Relaxed surfaces of Mg5Ta3N8 (R-3m)

Miller indices refer to the conventional cell with roughly a = 6.2 Å, c = 15.3 Å. A slab's termination, or an adsorbate's site, needn't be the most stable one. Unless it was free, the lattice is the bulk crystal's, which may come from another functional.

A (01-12) slab with Mg2N4Ta2 beyond the crystal's formula (Mg12N20Ta8), relaxed in r2SCAN:
40
Lattice="6.1522 0 0 0 6.1783 0 0 0 23.6827" pbc="T T F"
N 0 0.116 7.394
N 3.076 2.936 7.376
N 0 2.956 7.406
N 3.076 0.078 7.456
Mg 1.524 4.614 7.475
Mg 4.628 4.614 7.475
Ta 1.532 1.543 7.631
Ta 4.62 1.543 7.631
N 1.57 1.534 9.557
N 4.582 1.534 9.557
N 1.569 4.673 9.644
N 4.583 4.673 9.644
Mg 3.076 3.102 9.677
Mg 0 3.172 9.685
Mg 0 6.168 9.665
Ta 3.076 6.035 9.758
Mg 1.538 1.61 11.841
Mg 4.614 1.61 11.841
N 0 3.13 11.829
Ta 1.538 4.699 11.841
Ta 4.614 4.699 11.841
N 0 6.155 11.827
N 3.076 0.09 11.853
N 3.076 3.243 11.856
Ta 0 3.363 13.925
Mg 3.076 0.048 13.997
Mg 0 0.118 14.006
Mg 3.076 3.23 14.018
N 1.507 4.725 14.038
N 4.645 4.725 14.038
N 1.506 1.685 14.126
N 4.646 1.685 14.126
Ta 1.544 1.676 16.052
Ta 4.608 1.676 16.052
N 0 3.142 16.227
Mg 1.552 4.784 16.208
Mg 4.6 4.784 16.208
N 0 0.283 16.306
N 3.076 0.264 16.277
N 3.076 3.103 16.289

A (01-12) slab with Mg3N4Ta beyond the crystal's formula (Mg13N20Ta7), relaxed in r2SCAN:
40
Lattice="6.1522 0 0 0 6.1783 0 0 0 23.754" pbc="T T F"
N 1.602 1.481 7.447
N 4.55 1.481 7.447
Mg 0 0.019 7.508
Mg 0 2.995 7.481
Mg 3.076 3.112 7.501
Ta 3.076 0.198 7.588
N 1.592 4.687 7.611
N 4.56 4.687 7.611
Ta 1.527 4.631 9.62
Ta 4.625 4.631 9.62
N 3.076 6.168 9.615
Mg 1.527 1.562 9.724
Mg 4.626 1.562 9.724
N 0 3.147 9.741
N 3.076 3.2 9.696
N 0 6.092 9.703
N 1.486 4.605 11.799
N 4.667 4.605 11.799
Mg 0 0.026 11.877
Mg 3.076 0.026 11.877
Ta 0 3.115 11.877
Mg 3.076 3.115 11.877
N 1.486 1.625 11.955
N 4.667 1.625 11.955
N 0 3.083 14.013
Mg 1.527 4.669 14.03
Mg 4.626 4.669 14.03
N 0 0.138 14.051
N 3.076 0.062 14.139
Ta 1.527 1.599 14.134
Ta 4.625 1.599 14.134
N 3.076 3.031 14.058
N 1.592 1.543 16.143
N 4.56 1.543 16.143
Mg 0 0.033 16.246
Ta 3.076 6.033 16.166
Mg 3.076 3.118 16.253
Mg 0 3.235 16.273
N 1.602 4.75 16.307
N 4.55 4.75 16.307

A (01-12) slab with Mg2N8Ta4 beyond the crystal's formula (Mg22N40Ta16), relaxed in r2SCAN:
78
Lattice="6.1783 0 0 0 12.3044 0 0 0 23.6827" pbc="T T F"
N 2.952 12.281 7.317
N 2.983 3.053 7.386
Mg 4.655 4.625 7.444
N 0.164 6.133 7.362
N 3.014 6.135 7.39
N 2.976 9.208 7.412
Mg 4.597 1.436 7.532
N 0.105 3.084 7.492
Mg 4.645 7.662 7.476
N 0.113 9.186 7.494
N 0.116 12.288 7.463
Ta 1.62 4.62 7.601
Ta 1.584 7.672 7.618
Mg 4.601 10.806 7.552
Ta 1.617 1.472 7.65
Ta 1.586 10.775 7.679
N 1.502 1.629 9.543
N 1.571 4.588 9.524
Ta 6.079 3.077 9.621
N 1.557 7.684 9.556
N 4.676 7.682 9.644
N 1.513 10.658 9.569
N 4.756 1.634 9.742
Mg 3.112 3.034 9.691
N 4.705 4.575 9.69
Mg 0.016 6.126 9.671
Mg 3.187 6.134 9.694
Mg 3.124 9.239 9.678
Ta 6.096 9.151 9.723
N 4.763 10.641 9.742
Mg 0.023 12.298 9.676
N -0.001 3.087 11.689
N 6.176 0.005 11.833
Mg 1.61 1.538 11.841
Ta 4.699 1.538 11.841
N 3.222 3.071 11.849
N 6.163 6.156 11.844
Mg 1.61 7.69 11.841
Ta 4.699 7.69 11.841
N 3.235 9.225 11.839
N 0.06 9.268 11.819
Mg 1.636 10.806 11.753
Ta 4.683 10.798 11.77
Mg 1.583 4.575 11.929
Ta 4.715 4.583 11.913
N 3.159 6.113 11.864
N 3.22 12.293 11.994
N 4.642 1.442 13.941
N 4.635 4.739 13.941
Mg 0.107 0.042 13.992
Mg 3.196 3.083 14.006
Mg 0.095 6.142 14.005
Ta 3.302 6.229 13.96
N 4.722 7.699 14.039
Mg 0.032 9.246 13.989
Mg 3.204 9.255 14.011
N 4.692 10.806 13.992
N 1.718 1.447 14.139
N 1.707 4.722 14.114
N 1.663 7.697 14.126
Ta 3.319 12.303 14.061
N 1.648 10.792 14.159
Ta 1.603 1.604 16.032
Ta 1.634 4.605 16.004
Mg 4.797 4.574 16.131
Ta 1.636 7.708 16.065
Ta 1.6 10.76 16.081
Mg 4.8 1.64 16.151
N 3.103 3.092 16.219
N 3.107 6.195 16.189
Mg 4.753 7.718 16.207
Mg 4.742 10.755 16.238
N 3.114 12.296 16.19
N 0.237 0.023 16.297
N 0.243 6.172 16.27
N 0.206 9.245 16.292
N 3.055 9.248 16.321
N 0.268 3.1 16.366

A (01-12) slab with Mg8N4 beyond the crystal's formula (Mg28N36Ta12), relaxed in r2SCAN:
76
Lattice="6.1783 0 0 0 12.3044 0 0 0 27.9783" pbc="T T F"
Mg 3.034 0 9.441
Mg 0.072 0 9.522
N 1.542 1.6 9.647
Mg 3.071 3.18 9.592
Mg 0.071 3.259 9.567
N 4.601 4.668 9.569
Mg 0.038 6.152 9.644
N 4.601 7.636 9.569
Mg 0.071 9.046 9.567
Mg 3.071 9.124 9.593
N 1.542 10.704 9.647
N 1.641 4.717 9.731
N 1.641 7.588 9.731
Ta 3.253 6.152 9.753
Ta 1.614 1.518 11.622
Ta 1.615 10.785 11.622
N 0.119 0 11.74
N 3.044 0 11.768
N 3.044 3.032 11.784
Ta 1.549 4.601 11.838
Mg 4.673 4.578 11.843
N 0.126 6.152 11.83
N 3.111 6.152 11.759
Ta 1.548 7.702 11.838
Mg 4.672 7.727 11.843
N 3.044 9.273 11.784
Mg 4.653 1.494 11.859
N 0.083 3.081 11.853
N 0.083 9.224 11.853
Mg 4.653 10.811 11.859
N 1.573 4.568 13.892
N 1.573 7.737 13.891
Mg 0.052 0 13.989
Mg 3.141 0 13.989
N 1.525 1.586 13.952
N 4.757 1.586 14.027
Ta 0.052 2.943 13.989
Mg 3.141 3.047 13.989
Mg 0.052 6.152 13.989
Mg 3.141 6.152 13.989
Mg 3.141 9.257 13.989
Ta 0.052 9.361 13.989
N 1.525 10.719 13.952
N 4.757 10.719 14.026
N 4.71 4.568 14.087
N 4.71 7.736 14.087
Mg 1.629 1.494 16.12
N 0.022 3.081 16.125
Mg 1.61 4.578 16.136
Ta 4.735 4.602 16.14
N 6.157 6.152 16.148
Mg 1.61 7.726 16.136
Ta 4.734 7.703 16.14
N 0.021 9.224 16.125
Mg 1.63 10.81 16.12
N 3.238 0 16.21
N 6.163 0 16.239
N 3.239 3.031 16.194
N 3.172 6.152 16.219
N 3.239 9.273 16.194
Ta 4.667 1.519 16.356
Ta 4.668 10.786 16.356
N 4.641 4.716 18.248
Ta 3.029 6.152 18.226
N 4.641 7.588 18.248
N 4.74 1.6 18.331
Mg 0.067 6.152 18.335
N 4.74 10.704 18.331
Mg 3.212 3.18 18.386
Mg 0.033 3.259 18.412
N 1.682 4.668 18.409
N 1.682 7.636 18.409
Mg 0.033 9.046 18.412
Mg 3.212 9.124 18.386
Mg 0.032 0 18.457
Mg 3.249 0 18.537

A (01-12) slab with Mg2N8Ta4 beyond the crystal's formula (Mg22N40Ta16), relaxed in r2SCAN:
78
Lattice="6.1522 0 0 0 12.3566 0 0 0 23.6827" pbc="T T F"
N 2.998 8.999 7.311
N 0.048 0.291 7.362
N 3.072 3.03 7.354
Mg 4.612 4.644 7.434
N 6.108 6.285 7.365
N 0.024 9.084 7.45
Mg 1.401 10.833 7.407
N 6.123 3.065 7.463
Mg 1.482 4.658 7.45
N 3.004 0.22 7.559
Ta 4.666 1.539 7.608
Ta 1.54 1.677 7.634
N 3.048 6.212 7.554
Ta 1.491 7.727 7.611
Ta 4.613 7.844 7.596
N 4.561 7.763 9.546
Mg 6.142 0.012 9.618
N 4.594 1.548 9.552
N 1.578 1.578 9.588
N 1.568 7.703 9.576
Mg 3.06 9.31 9.615
Mg 6.116 9.38 9.619
N 1.559 10.868 9.627
Ta 3.081 12.246 9.585
Mg 3.085 3.12 9.676
Mg 6.15 3.179 9.678
N 1.568 4.696 9.701
N 4.555 4.717 9.718
Ta 3.046 6.089 9.65
Mg 6.127 6.207 9.656
N 4.536 10.903 9.787
N 3.09 0.027 11.787
Mg 1.538 1.61 11.841
Mg 4.614 1.61 11.841
N 0.02 6.163 11.843
N 3.104 6.209 11.803
Mg 1.538 7.788 11.841
Mg 4.614 7.788 11.841
N 3.056 9.413 11.84
Ta 1.535 10.878 11.826
Ta 4.605 10.882 11.826
N 0.009 12.34 11.828
N 3.067 3.236 11.855
N 6.138 3.193 11.895
Ta 1.541 4.698 11.856
Ta 4.623 4.694 11.857
N 6.124 9.367 11.879
N 4.692 4.673 13.896
Mg 3.078 0.041 14.005
Mg 6.144 0.1 14.007
Mg 3.101 9.369 14.026
Ta 0.03 9.487 14.032
N 1.509 10.881 13.981
N 4.673 10.859 13.964
N 1.498 1.642 14.095
N 4.634 1.672 14.13
Mg 3.086 3.207 14.065
Ta 6.147 3.33 14.097
N 1.518 4.709 14.056
Mg 3.113 6.196 14.063
Mg 0.016 6.266 14.067
N 4.667 7.813 14.137
N 1.508 7.873 14.106
Ta 1.536 1.542 16.048
Ta 4.562 1.68 16.075
N 0.072 3 16.124
Ta 4.615 7.732 16.086
Ta 1.585 7.849 16.071
N 0.028 9.364 16.129
N 3.105 0.154 16.22
N 3.052 6.492 16.233
Mg 1.594 10.918 16.232
Mg 4.617 10.932 16.248
N 0.004 0.19 16.328
N 3.028 2.929 16.321
Mg 1.675 4.743 16.276
N 3.121 9.291 16.318
N 0.078 6.577 16.371
